Relaxed structures from a DFT study of Cu on Te's site in free-standing monolayer 2H-MoTe2

They can include metastable forms and reference structures, such as a clean host or a free molecule. Learned potentials proposed many of the starting structures, and made any amorphous part.

A slab (CuMo36Te71, net moment 3 μB), relaxed in HSE06:
108
Lattice="21.0747 0 0 -10.5374 18.2512 0 0 0 20" pbc="T T F"
Te -1.764 5.111 8.144
Te -8.749 17.209 8.144
Te 0.009 2.033 8.166
Te 3.544 2.018 8.179
Te 17.534 2.013 8.198
Te 1.763 5.102 8.179
Te 5.236 17.219 8.226
Te 8.753 17.22 8.197
Te 7.038 2.029 8.252
Te 10.535 2.03 8.272
Te 14.041 2.029 8.262
Te 5.266 5.069 8.266
Te 8.783 5.072 8.274
Te 12.293 5.072 8.279
Te 15.806 5.075 8.25
Te -3.517 8.111 8.272
Te 0.002 8.126 8.256
Te 3.519 8.123 8.252
Te 7.027 8.113 8.274
Te 10.536 8.111 8.28
Te 14.046 8.114 8.276
Te 12.294 11.149 8.276
Te -5.27 11.153 8.279
Te -1.759 11.16 8.265
Te 1.757 11.16 8.266
Te 5.269 11.15 8.272
Te 8.782 11.153 8.279
Te -7.027 14.192 8.272
Te -3.508 14.19 8.264
Te -0.002 14.194 8.27
Te 3.507 14.19 8.267
Te 7.022 14.187 8.262
Te 10.542 14.193 8.251
Te -5.255 17.232 8.255
Te -1.75 17.234 8.266
Te 1.749 17.236 8.267
Mo -1.77 3.116 9.911
Mo 1.789 3.06 9.915
Mo -10.48 18.201 9.911
Mo 7.032 0.009 10.044
Mo 5.258 3.013 10.025
Mo 15.822 3.048 10.026
Mo -3.482 6.044 10.029
Mo -0.019 6.055 10.001
Mo 3.482 6.089 10.025
Mo -1.754 9.131 10.046
Mo 1.767 9.127 10.044
Mo -5.263 15.208 10.046
Mo 5.267 15.223 10.044
Mo 8.794 15.221 10.026
Mo -8.8 15.256 10.028
Mo -7.058 18.249 10
Mo 3.523 18.243 10.044
Mo 6.99 18.231 10.004
Mo 10.537 0.002 10.057
Mo 8.776 3.042 10.058
Mo 12.294 3.037 10.059
Mo 7.025 6.084 10.055
Mo 10.537 6.084 10.066
Mo 14.063 6.083 10.058
Mo 5.266 9.121 10.058
Mo 8.781 9.126 10.067
Mo 12.291 9.124 10.068
Mo 15.801 9.12 10.063
Mo -3.509 12.169 10.06
Mo -0.002 12.166 10.057
Mo 3.514 12.167 10.057
Mo 7.021 12.17 10.059
Mo 10.544 12.18 10.058
Mo 14.043 12.166 10.063
Mo -1.759 15.208 10.057
Mo 1.755 15.209 10.056
Cu -0.019 2.014 11.516
Te 3.436 2.027 11.785
Te 7.002 2.028 11.836
Te 10.534 2.028 11.846
Te 14.076 2.028 11.826
Te 17.641 2.025 11.767
Te -1.709 5.007 11.821
Te 1.716 5.003 11.785
Te 5.238 5.052 11.806
Te 8.772 5.067 11.849
Te 12.302 5.066 11.846
Te 15.834 5.058 11.828
Te -3.497 8.08 11.823
Te 0.005 8.081 11.806
Te 3.501 8.091 11.836
Te 7.018 8.106 11.849
Te -1.755 11.147 11.846
Te 1.756 11.146 11.841
Te -5.268 11.154 11.847
Te 5.267 11.151 11.846
Te 8.782 11.163 11.846
Te -7.045 14.225 11.823
Te -3.518 14.2 11.846
Te -0.002 14.195 11.843
Te 3.518 14.198 11.838
Te 7.038 14.218 11.827
Te 10.541 14.226 11.828
Te -1.763 17.241 11.84
Te 1.761 17.241 11.838
Te 5.272 17.239 11.835
Te -8.811 17.31 11.821
Te -5.292 17.256 11.805
Te 8.817 17.308 11.767
Te 10.535 8.11 11.856
Te 14.053 8.107 11.853
Te 12.291 11.159 11.853

A slab (CuMo36Te71, charge -1, net moment 2 μB), relaxed in r2SCAN+rVV10:
108
Lattice="21.2375 0 0 -10.6187 18.3922 0 0 0 20" pbc="T T F"
Te 0.001 2.043 8.152
Te 3.568 2.039 8.154
Te 7.089 2.043 8.238
Te 14.149 2.043 8.238
Te 17.67 2.039 8.155
Te -1.779 5.136 8.154
Te 1.778 5.137 8.154
Te -3.543 8.183 8.238
Te 0 8.186 8.238
Te 3.543 8.183 8.238
Te -1.769 11.246 8.244
Te 1.771 11.246 8.244
Te -7.073 14.298 8.237
Te -3.533 14.302 8.244
Te 3.535 14.302 8.244
Te 7.074 14.299 8.237
Te -8.829 17.35 8.153
Te 8.83 17.35 8.153
Te -5.299 17.365 8.238
Te -1.763 17.368 8.244
Te 1.764 17.368 8.244
Te 5.3 17.365 8.238
Te 10.619 2.045 8.264
Te 5.306 5.107 8.252
Te 8.85 5.11 8.259
Te 12.388 5.11 8.259
Te 15.932 5.107 8.252
Te 7.08 8.175 8.259
Te 10.619 8.175 8.272
Te 14.158 8.175 8.259
Te -5.309 11.24 8.264
Te 5.31 11.24 8.264
Te 8.849 11.24 8.258
Te 12.389 11.24 8.258
Te 0.001 14.305 8.255
Te 10.62 14.31 8.252
Mo 1.8 3.084 9.903
Mo 19.438 3.083 9.903
Mo 10.62 18.357 9.903
Mo 3.514 0.016 9.985
Mo 7.089 0.004 10.032
Mo 14.15 0.004 10.032
Mo 17.725 0.015 9.985
Mo 5.292 3.036 10.015
Mo 15.946 3.036 10.016
Mo 8.839 3.066 10.05
Mo -3.505 6.13 10.016
Mo 0 6.1 9.986
Mo 3.504 6.131 10.015
Mo 7.079 6.131 10.047
Mo 14.159 6.131 10.048
Mo -5.304 9.188 10.05
Mo -1.777 9.203 10.032
Mo 1.777 9.203 10.032
Mo 5.305 9.188 10.049
Mo -7.084 12.271 10.049
Mo -3.53 12.267 10.046
Mo 0.001 12.256 10.043
Mo 3.531 12.268 10.046
Mo 7.085 12.271 10.049
Mo 10.619 12.263 10.047
Mo -5.307 15.318 10.032
Mo -1.774 15.33 10.043
Mo 1.775 15.33 10.043
Mo 5.308 15.318 10.032
Mo -8.831 15.358 10.015
Mo 8.833 15.358 10.015
Mo 0 18.382 10.047
Mo 12.399 3.066 10.05
Mo 10.619 6.124 10.058
Mo 8.843 9.201 10.058
Mo 12.396 9.201 10.058
Cu 0.002 2.039 11.4
Te 3.451 2.043 11.782
Te 7.051 2.041 11.83
Te 10.619 2.041 11.835
Te 14.186 2.04 11.831
Te 17.787 2.042 11.783
Te -1.724 5.033 11.783
Te 1.724 5.033 11.783
Te 5.275 5.09 11.804
Te 8.839 5.105 11.848
Te 12.399 5.104 11.848
Te 15.962 5.09 11.805
Te 0 8.14 11.795
Te -3.522 8.152 11.83
Te 3.523 8.152 11.83
Te 7.07 8.169 11.847
Te 10.619 8.175 11.846
Te 14.168 8.169 11.848
Te -5.306 11.242 11.835
Te -1.767 11.233 11.838
Te 1.768 11.233 11.838
Te 5.307 11.242 11.835
Te 8.85 11.252 11.847
Te 12.388 11.252 11.847
Te -7.089 14.332 11.83
Te -3.544 14.311 11.838
Te 0.001 14.305 11.832
Te 3.545 14.312 11.838
Te 7.091 14.332 11.83
Te 10.62 14.346 11.803
Te -8.891 17.449 11.783
Te -5.338 17.388 11.794
Te -1.777 17.372 11.838
Te 1.778 17.372 11.838
Te 5.339 17.388 11.795
Te 8.892 17.449 11.782

A slab (CuMo36Te71, charge -1), relaxed in r2SCAN+rVV10:
108
Lattice="21.2375 0 0 -10.6187 18.3922 0 0 0 20" pbc="T T F"
Te 3.601 2.048 8.144
Te 17.657 2.023 8.14
Te 0.026 2.059 8.149
Te 1.803 5.165 8.139
Te 8.805 17.343 8.135
Te 7.102 2.046 8.241
Te 14.147 2.041 8.248
Te -1.758 5.046 8.237
Te 5.329 5.121 8.24
Te -0.001 8.173 8.241
Te 3.552 8.194 8.241
Te 3.519 14.293 8.245
Te 7.069 14.295 8.246
Te -8.896 17.411 8.232
Te -5.313 17.372 8.244
Te 1.749 17.36 8.245
Te 5.275 17.351 8.235
Te 10.623 2.043 8.266
Te 8.866 5.115 8.264
Te 12.398 5.111 8.271
Te 15.943 5.094 8.27
Te -3.536 8.154 8.264
Te 7.092 8.187 8.264
Te 10.631 8.182 8.286
Te 14.167 8.17 8.289
Te -5.317 11.236 8.289
Te -1.781 11.231 8.267
Te 1.762 11.24 8.252
Te 5.31 11.244 8.265
Te 8.855 11.248 8.271
Te 12.389 11.25 8.289
Te -7.096 14.319 8.264
Te -3.554 14.301 8.267
Te -0.016 14.297 8.261
Te 10.613 14.326 8.27
Te -1.774 17.364 8.252
Mo 21.056 0.042 9.935
Mo 19.421 2.882 9.941
Mo 1.865 3.127 9.883
Mo 7.08 0.005 10.037
Mo 17.71 0.007 9.978
Mo 3.537 0.063 9.998
Mo 15.958 3.015 10.031
Mo 5.311 3.054 10.011
Mo -3.511 6.101 10.043
Mo 0.054 6.102 9.997
Mo 3.529 6.139 10.011
Mo 7.094 6.14 10.047
Mo 1.773 9.196 10.037
Mo 1.761 15.322 10.046
Mo 5.292 15.308 10.033
Mo -8.86 15.371 10.043
Mo 8.816 15.377 10.029
Mo 3.516 18.387 10.033
Mo 8.851 3.068 10.053
Mo 12.396 3.065 10.058
Mo 10.63 6.128 10.069
Mo 14.169 6.112 10.069
Mo -5.292 9.18 10.075
Mo -1.769 9.179 10.052
Mo 5.312 9.198 10.053
Mo 8.852 9.208 10.069
Mo 12.398 9.202 10.08
Mo -7.085 12.285 10.076
Mo -3.54 12.262 10.067
Mo -0.005 12.252 10.054
Mo 3.527 12.262 10.05
Mo 7.082 12.269 10.057
Mo 10.608 12.28 10.069
Mo -5.324 15.336 10.052
Mo -1.782 15.328 10.054
Mo -0.007 18.382 10.05
Cu 0.124 2.101 11.397
Te -1.69 4.946 11.743
Te -8.952 17.522 11.746
Te 7.058 2.047 11.831
Te 10.618 2.037 11.843
Te 14.177 2.028 11.834
Te 17.753 1.977 11.835
Te 3.474 2.079 11.792
Te 1.765 5.04 11.792
Te 5.295 5.102 11.804
Te 15.967 5.066 11.833
Te 0.011 8.127 11.814
Te 3.531 8.155 11.83
Te -1.769 11.222 11.85
Te 1.765 11.225 11.843
Te 5.303 11.243 11.843
Te -0.009 14.301 11.841
Te 3.531 14.305 11.841
Te 7.075 14.329 11.834
Te 10.6 14.362 11.831
Te -5.346 17.405 11.814
Te -1.786 17.374 11.843
Te 1.765 17.364 11.841
Te 5.318 17.375 11.792
Te 8.819 17.449 11.832
Te 8.846 5.107 11.852
Te 12.4 5.098 11.863
Te -3.51 8.129 11.855
Te 7.075 8.174 11.852
Te 10.622 8.176 11.863
Te 14.174 8.16 11.865
Te -5.31 11.24 11.86
Te 8.844 11.256 11.863
Te 12.383 11.261 11.865
Te -3.555 14.316 11.851
Te -7.105 14.355 11.855

A slab (CuMo36Te71, charge -1), relaxed in r2SCAN+rVV10:
108
Lattice="21.2375 0 0 -10.6187 18.3922 0 0 0 20" pbc="T T F"
Te 3.578 2.022 8.139
Te 17.634 2.047 8.142
Te -0.03 2.057 8.147
Te -1.805 5.164 8.142
Te -8.81 17.341 8.136
Te 7.088 2.041 8.247
Te 14.134 2.046 8.241
Te 1.755 5.047 8.235
Te 15.907 5.12 8.241
Te -3.555 8.194 8.241
Te -0.001 8.173 8.241
Te -7.072 14.295 8.247
Te -3.523 14.293 8.244
Te -5.279 17.351 8.235
Te -1.752 17.36 8.244
Te 5.311 17.371 8.242
Te 8.894 17.41 8.234
Te 10.612 2.043 8.266
Te 5.292 5.094 8.27
Te 8.837 5.111 8.27
Te 12.37 5.114 8.264
Te 3.533 8.154 8.262
Te 7.068 8.169 8.287
Te 10.605 8.18 8.285
Te 14.143 8.186 8.264
Te -5.313 11.243 8.266
Te -1.765 11.241 8.251
Te 1.778 11.232 8.266
Te 5.314 11.235 8.288
Te 8.846 11.249 8.286
Te 12.38 11.246 8.269
Te 0.013 14.297 8.261
Te 3.55 14.301 8.265
Te 7.093 14.318 8.262
Te 10.622 14.323 8.269
Te 1.771 17.364 8.251
Mo 0.181 0.044 9.936
Mo 1.814 2.884 9.938
Mo 19.37 3.123 9.884
Mo 3.523 0.007 9.977
Mo 14.155 0.004 10.037
Mo 17.697 0.062 9.997
Mo 5.277 3.015 10.03
Mo 15.925 3.052 10.011
Mo -3.531 6.139 10.011
Mo -0.056 6.102 9.997
Mo 3.508 6.102 10.042
Mo 14.142 6.139 10.048
Mo -1.776 9.196 10.037
Mo -3.529 12.262 10.05
Mo -5.296 15.308 10.033
Mo -1.765 15.323 10.046
Mo -8.821 15.376 10.029
Mo 8.858 15.366 10.041
Mo -3.519 18.387 10.033
Mo 0.003 18.381 10.05
Mo 8.838 3.065 10.057
Mo 12.384 3.067 10.053
Mo 7.067 6.113 10.068
Mo 10.605 6.127 10.069
Mo 1.767 9.181 10.051
Mo 5.29 9.18 10.074
Mo 8.836 9.201 10.079
Mo 12.384 9.207 10.069
Mo 15.923 9.197 10.053
Mo 0.002 12.252 10.053
Mo 3.537 12.262 10.066
Mo 7.083 12.284 10.074
Mo 10.627 12.277 10.068
Mo 14.152 12.268 10.057
Mo 1.779 15.328 10.053
Mo 5.321 15.335 10.051
Cu -0.126 2.106 11.4
Te 1.688 4.947 11.742
Te 8.949 17.518 11.742
Te 3.48 1.978 11.833
Te 7.056 2.028 11.834
Te 10.616 2.037 11.843
Te 14.177 2.046 11.831
Te 17.761 2.077 11.792
Te -1.767 5.038 11.793
Te 5.267 5.066 11.832
Te 15.941 5.101 11.804
Te -0.013 8.128 11.814
Te -3.533 8.156 11.831
Te -5.306 11.243 11.843
Te -1.767 11.226 11.843
Te 1.766 11.223 11.85
Te -7.078 14.329 11.834
Te -3.534 14.305 11.841
Te 0.006 14.301 11.84
Te 3.552 14.316 11.85
Te 10.634 14.359 11.831
Te -8.822 17.448 11.833
Te -5.322 17.376 11.791
Te -1.768 17.365 11.841
Te 1.783 17.374 11.843
Te 5.344 17.404 11.813
Te 8.835 5.098 11.863
Te 12.389 5.106 11.852
Te 3.508 8.129 11.854
Te 7.061 8.16 11.864
Te 10.613 8.176 11.862
Te 14.16 8.173 11.853
Te 5.307 11.24 11.858
Te 8.851 11.259 11.864
Te 12.39 11.254 11.863
Te 7.102 14.353 11.854

A slab (CuMo36Te71, charge -1), relaxed in HSE06:
108
Lattice="21.0747 0 0 -10.5374 18.2512 0 0 0 20" pbc="T T F"
Te 0.026 2.042 8.145
Te 3.57 2.032 8.161
Te 7.047 2.031 8.25
Te 17.528 2.011 8.151
Te -1.745 5.009 8.247
Te 1.788 5.117 8.16
Te 5.289 5.082 8.249
Te 0 8.109 8.249
Te 3.526 8.129 8.25
Te -5.271 17.239 8.249
Te 5.236 17.219 8.239
Te 8.748 17.215 8.15
Te -8.828 17.277 8.246
Te 10.543 2.029 8.274
Te 14.044 2.028 8.256
Te 8.799 5.076 8.271
Te 12.304 5.073 8.275
Te 15.82 5.058 8.274
Te -3.507 8.094 8.268
Te 7.039 8.124 8.271
Te 10.55 8.119 8.291
Te 14.059 8.108 8.292
Te -1.764 11.146 8.272
Te -5.274 11.151 8.293
Te 1.751 11.154 8.258
Te 5.272 11.158 8.274
Te 8.789 11.16 8.275
Te 12.295 11.164 8.292
Te -7.038 14.209 8.268
Te -3.523 14.192 8.272
Te -0.012 14.188 8.269
Te 3.496 14.184 8.251
Te 7.022 14.19 8.256
Te 10.534 14.213 8.274
Te -1.758 17.233 8.258
Te 1.738 17.229 8.251
Mo 20.897 0.063 9.936
Mo 19.286 2.857 9.937
Mo 1.831 3.086 9.891
Mo 7.028 0.004 10.038
Mo 17.572 0.005 9.976
Mo 3.514 0.057 10
Mo 5.272 3.034 10.014
Mo 15.84 2.999 10.03
Mo -3.489 6.058 10.041
Mo 0.05 6.057 10
Mo 3.507 6.09 10.014
Mo 7.041 6.093 10.049
Mo 1.761 9.126 10.037
Mo 3.502 12.169 10.049
Mo -8.792 15.243 10.041
Mo 1.752 15.207 10.045
Mo 5.255 15.194 10.032
Mo 8.76 15.26 10.03
Mo -0.004 18.242 10.049
Mo 3.492 18.247 10.032
Mo 8.784 3.046 10.053
Mo 12.305 3.045 10.057
Mo 10.55 6.081 10.068
Mo 14.059 6.067 10.067
Mo -5.251 9.111 10.072
Mo -1.755 9.111 10.05
Mo 5.273 9.127 10.053
Mo 8.785 9.138 10.068
Mo 12.305 9.132 10.077
Mo -7.029 12.19 10.072
Mo -3.511 12.169 10.065
Mo -0.002 12.158 10.053
Mo 7.033 12.176 10.057
Mo 10.528 12.184 10.067
Mo -5.281 15.218 10.05
Mo -1.765 15.212 10.053
Cu 0.108 2.086 11.535
Te -1.683 4.915 11.733
Te -8.879 17.379 11.733
Te 7.005 2.031 11.824
Te 10.54 2.023 11.834
Te 14.074 2.015 11.825
Te 17.623 1.962 11.823
Te 3.45 2.06 11.786
Te 1.752 5 11.786
Te 15.844 5.032 11.826
Te 5.258 5.064 11.801
Te 8.781 5.068 11.845
Te -3.483 8.07 11.846
Te 0.011 8.067 11.808
Te 3.505 8.093 11.823
Te 7.024 8.112 11.845
Te -1.753 11.138 11.841
Te 1.754 11.14 11.836
Te -5.267 11.155 11.849
Te 5.266 11.158 11.834
Te -7.047 14.242 11.846
Te -3.525 14.206 11.841
Te -0.005 14.193 11.832
Te 3.508 14.196 11.833
Te 7.026 14.223 11.825
Te 10.523 14.247 11.826
Te -1.769 17.242 11.836
Te 1.754 17.233 11.833
Te 5.28 17.244 11.785
Te -5.302 17.269 11.808
Te 8.755 17.322 11.823
Te 12.306 5.06 11.855
Te 10.542 8.115 11.853
Te 14.066 8.099 11.855
Te 8.779 11.169 11.855
Te 12.291 11.174 11.855

A slab (CuMo36Te71, charge -1), relaxed in HSE06:
108
Lattice="21.0747 0 0 -10.5374 18.2512 0 0 0 20" pbc="T T F"
Te -0.005 2.031 8.165
Te 3.528 2.025 8.18
Te 7.029 2.027 8.247
Te 14.038 2.024 8.242
Te 17.534 2.014 8.157
Te -1.759 5.105 8.153
Te 1.773 5.098 8.164
Te -3.516 8.125 8.242
Te -7.023 14.191 8.248
Te -8.773 17.222 8.181
Te -5.255 17.228 8.234
Te 8.766 17.209 8.168
Te 10.536 2.028 8.271
Te 5.265 5.072 8.261
Te 8.78 5.07 8.269
Te 12.293 5.07 8.264
Te 15.814 5.066 8.262
Te 0.004 8.122 8.254
Te 3.518 8.12 8.252
Te 7.026 8.113 8.269
Te 10.537 8.112 8.282
Te 14.049 8.113 8.264
Te -5.271 11.155 8.271
Te -1.755 11.161 8.252
Te 1.758 11.16 8.255
Te 5.269 11.153 8.279
Te 8.78 11.151 8.27
Te 12.292 11.153 8.269
Te -3.508 14.192 8.253
Te 0.001 14.195 8.266
Te 3.508 14.19 8.255
Te 7.021 14.186 8.254
Te 10.534 14.195 8.262
Te -1.751 17.235 8.253
Te 1.752 17.233 8.253
Te 5.262 17.228 8.254
Mo 1.759 3.079 9.915
Mo 19.28 3.072 9.894
Mo 10.511 18.231 9.917
Mo 3.506 0.001 9.988
Mo 7.029 0 10.031
Mo 14.04 0.005 10.034
Mo 17.602 0.004 9.991
Mo 5.253 3.023 10.018
Mo 8.77 3.041 10.05
Mo 12.304 3.042 10.048
Mo 15.821 3.004 10.012
Mo 0.014 6.045 9.989
Mo -3.47 6.09 10.012
Mo 3.48 6.081 10.023
Mo 14.049 6.084 10.045
Mo -5.265 9.116 10.048
Mo -1.767 9.133 10.034
Mo 1.766 9.135 10.038
Mo -3.504 12.171 10.047
Mo 0.001 12.161 10.047
Mo -8.773 15.23 10.02
Mo -5.266 15.205 10.032
Mo -1.76 15.211 10.044
Mo 1.762 15.211 10.047
Mo 5.265 15.196 10.039
Mo 8.767 15.237 10.025
Mo 0.001 18.242 10.046
Mo 7.024 6.086 10.051
Mo 10.539 6.075 10.059
Mo 5.267 9.115 10.056
Mo 8.775 9.128 10.062
Mo 12.301 9.128 10.059
Mo -7.03 12.176 10.051
Mo 3.502 12.173 10.053
Mo 7.032 12.173 10.057
Mo 10.535 12.166 10.052
Cu 0.027 2.011 11.522
Te 3.42 2.025 11.766
Te 6.995 2.023 11.823
Te 10.537 2.025 11.828
Te 14.076 2.025 11.824
Te 17.649 2.025 11.772
Te -1.71 5 11.776
Te 1.715 5.005 11.796
Te 15.843 5.049 11.789
Te 5.238 5.052 11.805
Te 8.772 5.063 11.841
Te 12.305 5.064 11.84
Te -3.497 8.091 11.824
Te 0 8.077 11.787
Te 3.497 8.091 11.829
Te 7.018 8.105 11.847
Te 10.539 8.11 11.841
Te 14.06 8.104 11.84
Te -1.755 11.147 11.833
Te 1.752 11.148 11.838
Te -5.266 11.155 11.828
Te 5.265 11.154 11.833
Te 8.783 11.161 11.847
Te 12.294 11.163 11.842
Te -7.036 14.223 11.823
Te -3.518 14.201 11.83
Te -0.001 14.196 11.827
Te 3.515 14.201 11.838
Te 7.035 14.218 11.829
Te 10.537 14.229 11.807
Te -5.292 17.25 11.797
Te -1.764 17.24 11.829
Te 1.763 17.239 11.833
Te -8.825 17.316 11.769
Te 5.298 17.254 11.789
Te 8.818 17.305 11.796

A slab (CuMo36Te71, charge -2, net moment 1 μB), relaxed in r2SCAN+rVV10:
108
Lattice="21.2375 0 0 -10.6187 18.3922 0 0 0 20" pbc="T T F"
Te 1.789 5.192 8.135
Te 8.79 17.311 8.137
Te 0.015 2.032 8.186
Te 3.553 2.045 8.187
Te 17.688 2.018 8.182
Te -1.752 5.137 8.178
Te 0.003 8.216 8.236
Te 3.547 8.204 8.246
Te 7.057 14.282 8.245
Te -8.837 17.347 8.178
Te 5.28 17.35 8.24
Te 7.084 2.044 8.255
Te 10.62 2.044 8.285
Te 14.158 2.036 8.257
Te 5.308 5.111 8.263
Te 8.855 5.107 8.28
Te 12.401 5.103 8.283
Te 15.953 5.095 8.273
Te -3.533 8.18 8.256
Te 7.083 8.176 8.272
Te 10.627 8.168 8.292
Te 14.169 8.165 8.282
Te -5.308 11.237 8.283
Te 5.305 11.242 8.272
Te 8.849 11.233 8.272
Te 12.393 11.233 8.278
Te -1.775 11.257 8.259
Te 1.764 11.262 8.251
Te -7.075 14.296 8.253
Te -3.541 14.308 8.263
Te -0.011 14.313 8.268
Te 3.519 14.301 8.252
Te 10.616 14.302 8.262
Te -5.311 17.371 8.254
Te -1.773 17.372 8.264
Te 1.754 17.368 8.261
Mo -1.772 3.076 9.922
Mo 1.802 3.191 9.903
Mo 10.544 18.287 9.901
Mo 3.511 0.008 10.007
Mo 5.296 3.043 10.028
Mo 15.956 3.024 10.034
Mo -3.489 6.129 10.033
Mo 0.04 6.149 9.991
Mo 3.505 6.155 10.019
Mo -1.769 9.215 10.045
Mo 1.774 9.225 10.039
Mo -8.834 15.346 10.027
Mo -5.312 15.322 10.05
Mo 5.289 15.308 10.039
Mo 8.81 15.341 10.019
Mo 3.526 18.384 10.047
Mo 7.09 18.352 9.993
Mo 7.079 0.004 10.05
Mo 8.839 3.062 10.069
Mo 12.405 3.058 10.07
Mo 7.08 6.135 10.06
Mo 10.628 6.119 10.078
Mo 14.177 6.12 10.069
Mo -5.295 9.186 10.069
Mo 5.309 9.197 10.06
Mo 8.846 9.196 10.073
Mo 12.403 9.193 10.077
Mo -7.081 12.268 10.067
Mo -3.533 12.272 10.064
Mo -0.003 12.268 10.056
Mo 3.525 12.271 10.056
Mo 7.078 12.261 10.06
Mo 10.616 12.255 10.059
Mo -1.779 15.333 10.061
Mo 1.764 15.329 10.057
Mo -0.005 18.382 10.065
Cu 0.094 1.98 11.29
Te 7.042 2.042 11.848
Te 14.196 2.029 11.846
Te 17.812 2.011 11.782
Te 3.421 2.07 11.773
Te -1.682 5.036 11.784
Te 1.731 5.08 11.811
Te 5.268 5.098 11.81
Te 15.989 5.075 11.823
Te -3.508 8.15 11.844
Te 0.008 8.165 11.81
Te 3.522 8.169 11.835
Te 5.301 11.244 11.847
Te -7.094 14.333 11.847
Te -0.007 14.31 11.849
Te 7.076 14.321 11.837
Te 10.609 14.342 11.807
Te -8.927 17.448 11.78
Te -5.349 17.392 11.815
Te 5.326 17.37 11.81
Te 8.863 17.416 11.808
Te 10.619 2.039 11.854
Te 8.838 5.104 11.861
Te 12.411 5.097 11.865
Te 7.069 8.17 11.86
Te 10.623 8.171 11.863
Te 14.179 8.161 11.865
Te -5.304 11.241 11.853
Te -1.768 11.241 11.852
Te 1.764 11.244 11.85
Te 8.847 11.248 11.859
Te 12.388 11.249 11.861
Te -3.551 14.316 11.855
Te 3.535 14.309 11.85
Te -1.786 17.375 11.855
Te 1.771 17.369 11.854

A slab (CuMo36Te71, charge -2, net moment 3 μB), relaxed in r2SCAN+rVV10:
108
Lattice="21.2375 0 0 -10.6187 18.3922 0 0 0 20" pbc="T T F"
Te -1.782 5.139 8.149
Te -8.832 17.348 8.15
Te -0.005 2.043 8.15
Te 3.561 2.039 8.159
Te 7.083 2.044 8.244
Te 14.145 2.044 8.24
Te 17.668 2.04 8.153
Te 1.774 5.133 8.158
Te -3.546 8.182 8.244
Te -0.003 8.185 8.242
Te 3.54 8.18 8.244
Te -7.077 14.299 8.244
Te 7.071 14.297 8.241
Te 8.83 17.349 8.153
Te -5.303 17.366 8.242
Te 5.299 17.366 8.247
Te 10.616 2.045 8.272
Te 5.303 5.107 8.255
Te 8.845 5.109 8.268
Te 12.385 5.11 8.268
Te 15.929 5.106 8.258
Te 7.076 8.174 8.268
Te 10.616 8.175 8.282
Te 14.155 8.175 8.265
Te -5.314 11.239 8.273
Te -1.774 11.246 8.251
Te 1.767 11.245 8.252
Te 5.308 11.239 8.272
Te 8.846 11.239 8.268
Te 12.386 11.239 8.266
Te -3.538 14.301 8.251
Te -0.003 14.305 8.265
Te 3.533 14.301 8.252
Te 10.615 14.31 8.258
Te -1.769 17.369 8.253
Te 1.761 17.369 8.252
Mo 1.787 3.079 9.903
Mo 19.437 3.089 9.898
Mo 10.622 18.357 9.898
Mo 3.505 0.013 9.985
Mo 7.08 0.006 10.036
Mo 14.148 0.01 10.036
Mo 17.731 0.02 9.984
Mo 5.284 3.039 10.018
Mo 15.945 3.031 10.015
Mo -3.502 6.126 10.016
Mo -0.007 6.098 9.985
Mo 3.502 6.124 10.018
Mo -1.778 9.2 10.035
Mo 1.773 9.197 10.036
Mo -0.004 12.254 10.048
Mo -5.312 15.321 10.035
Mo -1.78 15.329 10.048
Mo 1.773 15.33 10.048
Mo 5.311 15.316 10.036
Mo -8.836 15.364 10.016
Mo 8.826 15.362 10.015
Mo 8.834 3.063 10.055
Mo 12.399 3.064 10.054
Mo 7.071 6.128 10.052
Mo 10.615 6.123 10.064
Mo 14.158 6.132 10.052
Mo 5.298 9.187 10.055
Mo 8.839 9.199 10.064
Mo 12.394 9.201 10.064
Mo 15.931 9.184 10.054
Mo -3.534 12.267 10.051
Mo 3.529 12.265 10.051
Mo 7.082 12.274 10.054
Mo 10.618 12.263 10.052
Mo 14.148 12.273 10.054
Mo -0.004 18.384 10.051
Cu -0.011 2.04 11.402
Te 3.442 2.041 11.779
Te 7.044 2.041 11.831
Te 10.616 2.041 11.837
Te 14.187 2.042 11.833
Te 17.79 2.044 11.78
Te -1.725 5.032 11.784
Te 1.717 5.03 11.78
Te 5.27 5.088 11.808
Te 8.834 5.103 11.849
Te 12.397 5.104 11.848
Te 15.962 5.087 11.801
Te -3.524 8.148 11.83
Te -0.004 8.136 11.795
Te 3.518 8.147 11.831
Te 7.065 8.167 11.849
Te 10.616 8.175 11.848
Te -5.311 11.241 11.835
Te -1.771 11.231 11.84
Te 1.764 11.23 11.839
Te 5.305 11.242 11.837
Te 8.847 11.252 11.849
Te -7.096 14.335 11.83
Te -3.55 14.311 11.84
Te -0.003 14.305 11.833
Te 3.544 14.312 11.839
Te 7.09 14.333 11.833
Te 10.615 14.348 11.801
Te -8.896 17.45 11.784
Te -5.346 17.39 11.795
Te -1.783 17.374 11.839
Te 1.776 17.374 11.839
Te 5.342 17.391 11.79
Te 8.894 17.452 11.781
Te 14.166 8.168 11.851
Te 12.385 11.252 11.85
